Relaxed structures from a DFT study of these cases:
- phenol adsorbed on bare Cu(111)
- the reaction phenol → OPh* + H* (by O-H scission) on bare Cu(111)
- the reaction phenol → C6H5O* + H* (by C-H scission) on bare Cu(111)

They can include metastable forms and reference structures, such as a clean host or a free molecule. Learned potentials proposed many of the starting structures, and made any amorphous part.

A slab (C6Cu64H6O), relaxed in r2SCAN+rVV10 with the first 32 atoms held:
77
Lattice="10.07 0 0 -5.035 8.7209 0 0 0 27.5" pbc="T T F"
Cu 0 1.454 6
Cu 2.518 1.454 6
Cu 5.035 1.454 6
Cu 7.552 1.454 6
Cu -1.259 3.634 6
Cu 1.259 3.634 6
Cu 3.776 3.634 6
Cu 6.294 3.634 6
Cu -2.518 5.814 6
Cu 0 5.814 6
Cu 2.518 5.814 6
Cu 5.035 5.814 6
Cu -3.776 7.994 6
Cu -1.259 7.994 6
Cu 1.259 7.994 6
Cu 3.776 7.994 6
Cu 1.259 0.727 8.056
Cu 3.776 0.727 8.056
Cu 6.294 0.727 8.056
Cu 8.811 0.727 8.056
Cu 0 2.907 8.056
Cu 2.518 2.907 8.056
Cu 5.035 2.907 8.056
Cu 7.552 2.907 8.056
Cu -1.259 5.087 8.056
Cu 1.259 5.087 8.056
Cu 3.776 5.087 8.056
Cu 6.294 5.087 8.056
Cu -2.518 7.267 8.056
Cu 0 7.267 8.056
Cu 2.518 7.267 8.056
Cu 5.035 7.267 8.056
Cu 2.509 0.003 10.094
Cu 5.025 0.003 10.092
Cu 7.545 0.007 10.097
Cu 10.064 0.003 10.092
Cu 1.25 2.188 10.103
Cu 3.769 2.19 10.107
Cu 6.288 2.185 10.099
Cu 8.802 2.185 10.096
Cu -0.006 4.364 10.106
Cu 2.511 4.363 10.142
Cu 5.025 4.362 10.109
Cu 7.544 4.368 10.089
Cu -1.269 6.546 10.095
Cu 1.253 6.544 10.108
Cu 3.766 6.544 10.105
Cu 6.287 6.545 10.095
Cu -0.022 1.449 12.125
Cu 2.508 1.445 12.12
Cu 5.037 1.449 12.127
Cu 7.544 1.46 12.145
Cu -1.283 3.637 12.128
Cu 6.301 3.637 12.133
Cu -2.531 5.817 12.138
Cu -0.028 5.83 12.125
Cu 5.037 5.827 12.124
Cu -3.786 7.999 12.138
Cu -1.272 8.003 12.135
Cu 1.247 8.013 12.128
Cu 3.77 8.012 12.129
Cu 1.225 3.625 12.16
Cu 3.79 3.627 12.173
Cu 2.509 5.843 12.162
H -0.675 5.039 14.738
H 2.607 1.867 14.862
H 0.396 2.979 14.913
C 2.554 2.951 14.871
H 4.692 3.218 14.903
C 1.304 3.572 14.885
C 3.725 3.707 14.883
C 1.229 4.968 14.939
C 3.637 5.101 14.93
C 2.398 5.736 14.946
O 0.052 5.633 14.982
H 4.541 5.7 14.955
H 2.317 6.815 15

A slab (C6Cu64H6O), relaxed in r2SCAN+rVV10 with the first 32 atoms held:
77
Lattice="10.07 0 0 -5.035 8.7209 0 0 0 27.5" pbc="T T F"
Cu 0 1.454 6
Cu 2.518 1.454 6
Cu 5.035 1.454 6
Cu 7.552 1.454 6
Cu -1.259 3.634 6
Cu 1.259 3.634 6
Cu 3.776 3.634 6
Cu 6.294 3.634 6
Cu -2.518 5.814 6
Cu 0 5.814 6
Cu 2.518 5.814 6
Cu 5.035 5.814 6
Cu -3.776 7.994 6
Cu -1.259 7.994 6
Cu 1.259 7.994 6
Cu 3.776 7.994 6
Cu 1.259 0.727 8.056
Cu 3.776 0.727 8.056
Cu 6.294 0.727 8.056
Cu 8.811 0.727 8.056
Cu 0 2.907 8.056
Cu 2.518 2.907 8.056
Cu 5.035 2.907 8.056
Cu 7.552 2.907 8.056
Cu -1.259 5.087 8.056
Cu 1.259 5.087 8.056
Cu 3.776 5.087 8.056
Cu 6.294 5.087 8.056
Cu -2.518 7.267 8.056
Cu 0 7.267 8.056
Cu 2.518 7.267 8.056
Cu 5.035 7.267 8.056
Cu 2.514 0.007 10.117
Cu 5.024 0.007 10.121
Cu 7.545 0.004 10.095
Cu 10.062 0.007 10.096
Cu 1.251 2.184 10.104
Cu 3.769 2.18 10.117
Cu 6.285 2.184 10.102
Cu 8.804 2.188 10.089
Cu -0.011 4.363 10.091
Cu 2.507 4.364 10.096
Cu 5.028 4.365 10.097
Cu 7.548 4.364 10.091
Cu -1.267 6.546 10.102
Cu 1.251 6.544 10.098
Cu 3.768 6.547 10.101
Cu 6.286 6.545 10.098
Cu -0.025 1.46 12.133
Cu 7.556 1.46 12.127
Cu -1.27 3.638 12.138
Cu 1.24 3.649 12.127
Cu 6.292 3.649 12.124
Cu 3.765 3.656 12.122
Cu -2.533 5.811 12.129
Cu -0.009 5.808 12.126
Cu 2.512 5.816 12.139
Cu 5.025 5.82 12.144
Cu -3.801 7.993 12.127
Cu 1.269 7.987 12.125
Cu 3.769 8.002 12.142
Cu 2.486 1.47 12.156
Cu 5.043 1.473 12.159
Cu -1.272 7.979 12.154
H 6.983 0.054 14.709
C 5 1.511 14.91
C 3.748 2.126 14.926
H 5.907 2.108 14.917
H 3.689 3.21 14.916
C 5.083 0.116 14.956
C 2.581 1.365 14.966
H 1.613 1.849 14.996
H -1.03 6.984 15.029
H -3.259 8.089 15.04
C -1.118 8.063 14.986
O 1.23 8.176 14.965
C -2.358 8.693 15.003

A slab (C6Cu64H6O), relaxed in r2SCAN+rVV10 with the first 32 atoms held:
77
Lattice="10.07 0 0 -5.035 8.7209 0 0 0 27.5" pbc="T T F"
Cu 0 1.454 6
Cu 2.518 1.454 6
Cu 5.035 1.454 6
Cu 7.552 1.454 6
Cu -1.259 3.634 6
Cu 1.259 3.634 6
Cu 3.776 3.634 6
Cu 6.294 3.634 6
Cu -2.518 5.814 6
Cu 0 5.814 6
Cu 2.518 5.814 6
Cu 5.035 5.814 6
Cu -3.776 7.994 6
Cu -1.259 7.994 6
Cu 1.259 7.994 6
Cu 3.776 7.994 6
Cu 1.259 0.727 8.056
Cu 3.776 0.727 8.056
Cu 6.294 0.727 8.056
Cu 8.811 0.727 8.056
Cu 0 2.907 8.056
Cu 2.518 2.907 8.056
Cu 5.035 2.907 8.056
Cu 7.552 2.907 8.056
Cu -1.259 5.087 8.056
Cu 1.259 5.087 8.056
Cu 3.776 5.087 8.056
Cu 6.294 5.087 8.056
Cu -2.518 7.267 8.056
Cu 0 7.267 8.056
Cu 2.518 7.267 8.056
Cu 5.035 7.267 8.056
Cu 2.506 0.001 10.09
Cu 5.025 0.002 10.095
Cu 7.545 0.003 10.097
Cu 10.065 0.002 10.09
Cu 1.25 2.185 10.103
Cu 3.768 2.181 10.097
Cu 6.285 2.184 10.101
Cu 8.803 2.183 10.097
Cu -0.005 4.368 10.12
Cu 2.505 4.366 10.121
Cu 5.027 4.363 10.094
Cu 7.544 4.365 10.096
Cu -1.266 6.541 10.107
Cu 1.25 6.537 10.12
Cu 3.767 6.543 10.102
Cu 6.286 6.547 10.089
Cu -0.015 1.448 12.129
Cu 2.508 1.445 12.126
Cu 5.028 1.454 12.139
Cu 7.542 1.458 12.143
Cu -1.286 3.63 12.127
Cu 3.786 3.624 12.123
Cu 6.285 3.639 12.142
Cu -2.543 5.818 12.133
Cu 5.039 5.816 12.127
Cu -3.788 7.996 12.138
Cu -1.278 8.008 12.127
Cu 1.247 8.016 12.122
Cu 3.775 8.008 12.123
Cu 1.245 3.616 12.156
Cu -0.032 5.828 12.169
Cu 2.529 5.83 12.16
H 4.434 4.337 14.746
C 0.072 5.785 14.913
C 2.496 5.854 14.89
H -0.88 6.302 14.935
H 3.421 6.421 14.904
C 1.264 6.509 14.886
H 1.241 7.594 14.87
H 1.394 2.64 15.031
C 1.343 3.721 14.975
H -0.798 3.817 14.996
O 3.692 3.76 14.985
C 0.123 4.391 14.965
C 2.532 4.456 14.952

A slab (C6Cu64H6O), relaxed in r2SCAN+rVV10 with the first 32 atoms held:
77
Lattice="10.07 0 0 -5.035 8.7209 0 0 0 27.5" pbc="T T F"
Cu 0 1.454 6
Cu 2.518 1.454 6
Cu 5.035 1.454 6
Cu 7.552 1.454 6
Cu -1.259 3.634 6
Cu 1.259 3.634 6
Cu 3.776 3.634 6
Cu 6.294 3.634 6
Cu -2.518 5.814 6
Cu 0 5.814 6
Cu 2.518 5.814 6
Cu 5.035 5.814 6
Cu -3.776 7.994 6
Cu -1.259 7.994 6
Cu 1.259 7.994 6
Cu 3.776 7.994 6
Cu 1.259 0.727 8.056
Cu 3.776 0.727 8.056
Cu 6.294 0.727 8.056
Cu 8.811 0.727 8.056
Cu 0 2.907 8.056
Cu 2.518 2.907 8.056
Cu 5.035 2.907 8.056
Cu 7.552 2.907 8.056
Cu -1.259 5.087 8.056
Cu 1.259 5.087 8.056
Cu 3.776 5.087 8.056
Cu 6.294 5.087 8.056
Cu -2.518 7.267 8.056
Cu 0 7.267 8.056
Cu 2.518 7.267 8.056
Cu 5.035 7.267 8.056
Cu 5.026 0.004 10.102
Cu 7.546 0.008 10.089
Cu 10.064 0.003 10.108
Cu 1.249 2.184 10.095
Cu 3.77 2.184 10.097
Cu 6.29 2.184 10.09
Cu 8.8 2.183 10.09
Cu -0.008 4.364 10.097
Cu 2.51 4.366 10.101
Cu 5.028 4.365 10.097
Cu 7.544 4.367 10.103
Cu -1.27 6.548 10.121
Cu 1.252 6.546 10.095
Cu 3.768 6.547 10.096
Cu -3.78 6.55 10.12
Cu -2.527 8.719 10.121
Cu -0.019 1.471 12.126
Cu 2.506 1.479 12.122
Cu 5.035 1.47 12.123
Cu 7.542 1.458 12.138
Cu -1.267 3.629 12.126
Cu 1.253 3.637 12.139
Cu 3.767 3.641 12.143
Cu 6.28 3.63 12.129
Cu 0.011 5.808 12.124
Cu 2.511 5.821 12.142
Cu 5.009 5.811 12.125
Cu 1.263 8.001 12.127
Cu 3.751 8 12.133
Cu -2.529 5.798 12.154
Cu -3.809 8.011 12.173
Cu -1.247 8.014 12.158
H 0.667 6.604 14.75
H 2.426 1.062 14.859
C -3.644 6.55 14.948
C -3.73 7.944 14.892
C -1.309 8.075 14.892
H -4.696 8.435 14.909
C -2.558 8.699 14.874
H -0.4 8.666 14.915
H -2.328 4.834 15.026
C -2.407 5.913 14.968
O -0.06 6.013 14.998
H 5.521 5.953 14.973
C -1.237 6.68 14.954

A slab (C6Cu64H6O), relaxed in r2SCAN+rVV10 with the first 32 atoms held:
77
Lattice="10.07 0 0 -5.035 8.7209 0 0 0 27.5" pbc="T T F"
Cu 0 1.454 6
Cu 2.518 1.454 6
Cu 5.035 1.454 6
Cu 7.552 1.454 6
Cu -1.259 3.634 6
Cu 1.259 3.634 6
Cu 3.776 3.634 6
Cu 6.294 3.634 6
Cu -2.518 5.814 6
Cu 0 5.814 6
Cu 2.518 5.814 6
Cu 5.035 5.814 6
Cu -3.776 7.994 6
Cu -1.259 7.994 6
Cu 1.259 7.994 6
Cu 3.776 7.994 6
Cu 1.259 0.727 8.056
Cu 3.776 0.727 8.056
Cu 6.294 0.727 8.056
Cu 8.811 0.727 8.056
Cu 0 2.907 8.056
Cu 2.518 2.907 8.056
Cu 5.035 2.907 8.056
Cu 7.552 2.907 8.056
Cu -1.259 5.087 8.056
Cu 1.259 5.087 8.056
Cu 3.776 5.087 8.056
Cu 6.294 5.087 8.056
Cu -2.518 7.267 8.056
Cu 0 7.267 8.056
Cu 2.518 7.267 8.056
Cu 5.035 7.267 8.056
Cu 2.511 0.005 10.095
Cu 5.024 0.006 10.098
Cu 7.543 0.011 10.106
Cu 10.063 0.008 10.103
Cu 1.248 2.183 10.106
Cu 3.769 2.188 10.089
Cu 6.288 2.183 10.109
Cu 8.802 2.184 10.143
Cu -0.01 4.365 10.106
Cu 2.512 4.366 10.093
Cu 5.026 4.366 10.095
Cu 7.546 4.365 10.104
Cu -1.268 6.548 10.097
Cu 1.253 6.544 10.092
Cu 3.769 6.544 10.093
Cu 6.283 6.544 10.091
Cu 2.522 1.458 12.129
Cu 5.008 1.458 12.132
Cu 3.769 3.638 12.138
Cu 6.271 3.648 12.125
Cu 1.266 3.651 12.12
Cu -2.532 5.834 12.131
Cu -0.009 5.834 12.127
Cu 2.511 5.823 12.133
Cu 5.025 5.82 12.139
Cu -3.774 7.99 12.126
Cu -1.27 8.002 12.145
Cu 1.237 7.99 12.125
Cu 3.766 7.985 12.116
Cu 0.014 1.445 12.164
Cu 7.519 1.449 12.173
Cu -1.272 3.666 12.156
H 1.932 2.877 14.729
C 8.783 0.772 14.845
H 3.7 8.408 14.826
H 0.871 0.809 14.888
H 6.644 1.029 14.888
C -0.039 1.398 14.863
C 7.608 1.523 14.869
C 0.029 2.794 14.935
C 7.691 2.917 14.93
O 1.204 3.464 14.984
H 6.784 3.511 14.963
C -1.143 3.557 14.951
H -1.067 4.636 15.015

A slab (C6Cu64H6O), relaxed in r2SCAN+rVV10 with the first 32 atoms held:
77
Lattice="10.07 0 0 -5.035 8.7209 0 0 0 27.5" pbc="T T F"
Cu 0 1.454 6
Cu 2.518 1.454 6
Cu 5.035 1.454 6
Cu 7.552 1.454 6
Cu -1.259 3.634 6
Cu 1.259 3.634 6
Cu 3.776 3.634 6
Cu 6.294 3.634 6
Cu -2.518 5.814 6
Cu 0 5.814 6
Cu 2.518 5.814 6
Cu 5.035 5.814 6
Cu -3.776 7.994 6
Cu -1.259 7.994 6
Cu 1.259 7.994 6
Cu 3.776 7.994 6
Cu 1.259 0.727 8.056
Cu 3.776 0.727 8.056
Cu 6.294 0.727 8.056
Cu 8.811 0.727 8.056
Cu 0 2.907 8.056
Cu 2.518 2.907 8.056
Cu 5.035 2.907 8.056
Cu 7.552 2.907 8.056
Cu -1.259 5.087 8.056
Cu 1.259 5.087 8.056
Cu 3.776 5.087 8.056
Cu 6.294 5.087 8.056
Cu -2.518 7.267 8.056
Cu 0 7.267 8.056
Cu 2.518 7.267 8.056
Cu 5.035 7.267 8.056
Cu 2.509 0.007 10.088
Cu 5.03 0.002 10.105
Cu 7.547 -0.001 10.146
Cu 10.058 0 10.11
Cu 1.252 2.184 10.093
Cu 3.766 2.185 10.093
Cu 6.288 2.182 10.107
Cu 8.801 2.182 10.103
Cu -0.006 4.362 10.091
Cu 2.509 4.363 10.093
Cu 5.024 4.362 10.091
Cu 7.545 4.367 10.097
Cu -1.269 6.545 10.095
Cu 1.249 6.547 10.103
Cu 3.769 6.55 10.109
Cu 6.288 6.545 10.098
Cu 0.003 1.467 12.121
Cu 2.505 1.456 12.138
Cu 5.007 1.471 12.121
Cu -1.266 3.649 12.13
Cu 1.248 3.637 12.137
Cu 3.764 3.641 12.134
Cu 6.282 3.651 12.13
Cu -2.527 5.82 12.145
Cu -0.024 5.806 12.123
Cu 2.507 5.802 12.116
Cu 5.04 5.807 12.123
Cu -3.768 7.997 12.131
Cu -1.285 7.997 12.128
Cu 7.543 1.483 12.157
Cu 1.22 7.983 12.162
Cu 3.791 7.988 12.184
H 4.368 0.694 14.756
H 2.563 6.187 14.789
C 2.528 7.272 14.811
H 4.671 7.504 14.834
C 3.713 8.01 14.823
C 6.272 0.589 14.934
C 8.682 0.684 14.898
H -0.474 1.267 14.925
C 7.454 1.338 14.942
H 0.371 7.334 14.882
C 1.288 7.913 14.851
O 5.107 1.27 15.007
H 7.391 2.417 15.017

A slab (C6Cu64H6O), relaxed in r2SCAN+rVV10 with the first 32 atoms held:
77
Lattice="10.07 0 0 -5.035 8.7209 0 0 0 27.5" pbc="T T F"
Cu 0 1.454 6
Cu 2.518 1.454 6
Cu 5.035 1.454 6
Cu 7.552 1.454 6
Cu -1.259 3.634 6
Cu 1.259 3.634 6
Cu 3.776 3.634 6
Cu 6.294 3.634 6
Cu -2.518 5.814 6
Cu 0 5.814 6
Cu 2.518 5.814 6
Cu 5.035 5.814 6
Cu -3.776 7.994 6
Cu -1.259 7.994 6
Cu 1.259 7.994 6
Cu 3.776 7.994 6
Cu 1.259 0.727 8.056
Cu 3.776 0.727 8.056
Cu 6.294 0.727 8.056
Cu 8.811 0.727 8.056
Cu 0 2.907 8.056
Cu 2.518 2.907 8.056
Cu 5.035 2.907 8.056
Cu 7.552 2.907 8.056
Cu -1.259 5.087 8.056
Cu 1.259 5.087 8.056
Cu 3.776 5.087 8.056
Cu 6.294 5.087 8.056
Cu -2.518 7.267 8.056
Cu 0 7.267 8.056
Cu 2.518 7.267 8.056
Cu 5.035 7.267 8.056
Cu 2.52 0.005 10.09
Cu 7.537 0.013 10.141
Cu 1.263 2.182 10.081
Cu 3.779 2.183 10.078
Cu 6.282 2.187 10.077
Cu 8.806 2.179 10.087
Cu -0.024 4.351 10.108
Cu 2.51 4.384 10.103
Cu 5.046 4.369 10.134
Cu 7.542 4.365 10.087
Cu -1.27 6.547 10.085
Cu 3.758 6.546 10.131
Cu 6.27 6.545 10.115
Cu 1.252 6.55 10.111
Cu 0.018 8.711 10.129
Cu 5.032 8.716 10.097
Cu 0.03 1.478 12.099
Cu 2.528 1.465 12.121
Cu 5.012 1.451 12.123
Cu 7.528 1.498 12.147
Cu 1.233 3.611 12.116
Cu 3.765 3.615 12.104
Cu -2.528 5.828 12.113
Cu -0.072 5.787 12.098
Cu -3.724 8.018 12.133
Cu -1.259 7.994 12.132
Cu 3.818 8.075 12.118
Cu -1.279 3.632 12.186
Cu 6.281 3.636 12.179
Cu 2.443 5.746 12.155
Cu 5.029 5.821 12.191
Cu 1.228 7.996 12.237
H 7.53 2.926 13.139
O 2.133 6.888 13.84
C 3.345 7.212 14.266
H 7.969 0.597 14.482
H 4.014 5.169 14.495
C 4.333 6.208 14.496
C 3.712 8.561 14.499
C -0.015 0.166 14.889
C 5.628 6.559 14.877
C -4.081 7.901 15.039
H 0.234 1.205 15.074
H 6.356 5.776 15.059
H -3.071 8.164 15.326

A slab (C6Cu64H6O), relaxed in r2SCAN+rVV10 with the first 32 atoms held:
77
Lattice="10.07 0 0 -5.035 8.7209 0 0 0 27.5" pbc="T T F"
Cu 0 1.454 6
Cu 2.518 1.454 6
Cu 5.035 1.454 6
Cu 7.552 1.454 6
Cu -1.259 3.634 6
Cu 1.259 3.634 6
Cu 3.776 3.634 6
Cu 6.294 3.634 6
Cu -2.518 5.814 6
Cu 0 5.814 6
Cu 2.518 5.814 6
Cu 5.035 5.814 6
Cu -3.776 7.994 6
Cu -1.259 7.994 6
Cu 1.259 7.994 6
Cu 3.776 7.994 6
Cu 1.259 0.727 8.056
Cu 3.776 0.727 8.056
Cu 6.294 0.727 8.056
Cu 8.811 0.727 8.056
Cu 0 2.907 8.056
Cu 2.518 2.907 8.056
Cu 5.035 2.907 8.056
Cu 7.552 2.907 8.056
Cu -1.259 5.087 8.056
Cu 1.259 5.087 8.056
Cu 3.776 5.087 8.056
Cu 6.294 5.087 8.056
Cu -2.518 7.267 8.056
Cu 0 7.267 8.056
Cu 2.518 7.267 8.056
Cu 5.035 7.267 8.056
Cu 7.539 0.01 10.081
Cu 10.063 0.004 10.079
Cu 1.253 2.176 10.079
Cu 3.775 2.181 10.092
Cu 6.289 2.196 10.106
Cu 8.796 2.197 10.093
Cu -2.521 4.391 10.102
Cu -0.015 4.368 10.113
Cu 2.515 4.361 10.085
Cu 5.041 4.359 10.107
Cu -3.763 6.53 10.12
Cu 1.246 6.543 10.099
Cu 3.774 6.549 10.08
Cu -2.51 8.714 10.111
Cu -0.035 8.705 10.132
Cu -1.266 6.535 10.151
Cu 7.542 1.441 12.126
Cu -0.015 1.471 12.109
Cu 2.513 1.471 12.109
Cu 5.027 1.462 12.127
Cu 1.273 3.608 12.101
Cu 3.779 3.632 12.131
Cu 0.069 5.796 12.142
Cu 2.548 5.808 12.103
Cu 5 5.823 12.117
Cu -3.837 8.017 12.084
Cu 1.269 8.015 12.112
Cu 3.756 8.004 12.116
Cu -1.28 3.624 12.154
Cu 6.294 3.653 12.178
Cu -2.534 5.854 12.331
Cu -1.279 7.984 12.287
H 7.557 4.301 13.137
C -1.916 7.198 14.043
H -3.692 8.44 14.201
O 0.045 5.875 14.259
C -3.004 7.779 14.735
H 0.431 5.172 14.796
C -1.074 6.426 14.859
C -3.252 7.577 16.085
C -1.289 6.204 16.212
H -4.11 8.044 16.551
H -0.596 5.592 16.78
C -2.392 6.777 16.828
H -2.569 6.607 17.883
